Relaxed crystal structures

LuRu2Si2 (I4/mmm), relaxed in r2SCAN+rVV10:
{"group": "I4/mmm", "cell": {"a": 4.131, "c": 9.367}, "sites": [["Lu", "2a", 0, 0, 0], ["Ru", "4d", 0, 0.5, 0.25], ["Si", "4e", 0, 0, 0.3697]]}

LuRu2Ge2 (I4/mmm), relaxed in r2SCAN+rVV10:
{"group": "I4/mmm", "cell": {"a": 4.211, "c": 9.632}, "sites": [["Lu", "2a", 0, 0, 0], ["Ru", "4d", 0, 0.5, 0.25], ["Ge", "4e", 0, 0, 0.3709]]}

LuIr2Si2 (I4/mmm), relaxed in r2SCAN+rVV10:
{"group": "I4/mmm", "cell": {"a": 4.026, "c": 9.791}, "sites": [["Lu", "2a", 0, 0, 0], ["Ir", "4d", 0, 0.5, 0.25], ["Si", "4e", 0, 0, 0.3799]]}

LuPt2Si2 (I4/mmm), relaxed in r2SCAN+rVV10:
{"group": "I4/mmm", "cell": {"a": 4.118, "c": 9.762}, "sites": [["Lu", "2a", 0, 0, 0], ["Pt", "4d", 0, 0.5, 0.25], ["Si", "4e", 0, 0, 0.3835]]}

LuOs2Si2 (I4/mmm), relaxed in r2SCAN+rVV10:
{"group": "I4/mmm", "cell": {"a": 4.129, "c": 9.469}, "sites": [["Lu", "2a", 0, 0, 0], ["Os", "4d", 0, 0.5, 0.25], ["Si", "4e", 0, 0, 0.3732]]}

LuOs2As2 (I4/mmm), relaxed in r2SCAN+rVV10:
{"group": "I4/mmm", "cell": {"a": 4.202, "c": 9.728}, "sites": [["Lu", "2a", 0, 0, 0], ["Os", "4d", 0, 0.5, 0.25], ["As", "4e", 0, 0, 0.3735]]}

LuIr2Ge2 (I4/mmm), relaxed in r2SCAN+rVV10:
{"group": "I4/mmm", "cell": {"a": 4.101, "c": 10.109}, "sites": [["Lu", "2a", 0, 0, 0], ["Ir", "4d", 0, 0.5, 0.25], ["Ge", "4e", 0, 0, 0.3806]]}

Lu2Ir2Bi (I4/mmm), relaxed in r2SCAN+rVV10:
{"group": "I4/mmm", "cell": {"a": 3.797, "c": 15.859}, "sites": [["Bi", "2a", 0, 0, 0], ["Ir", "4d", 0, 0.5, 0.25], ["Lu", "4e", 0, 0, 0.3763]]}

LuPd2Ge2 (I4/mmm), relaxed in r2SCAN+rVV10:
{"group": "I4/mmm", "cell": {"a": 4.149, "c": 10.182}, "sites": [["Lu", "2a", 0, 0, 0], ["Pd", "4d", 0, 0.5, 0.25], ["Ge", "4e", 0, 0, 0.3836]]}
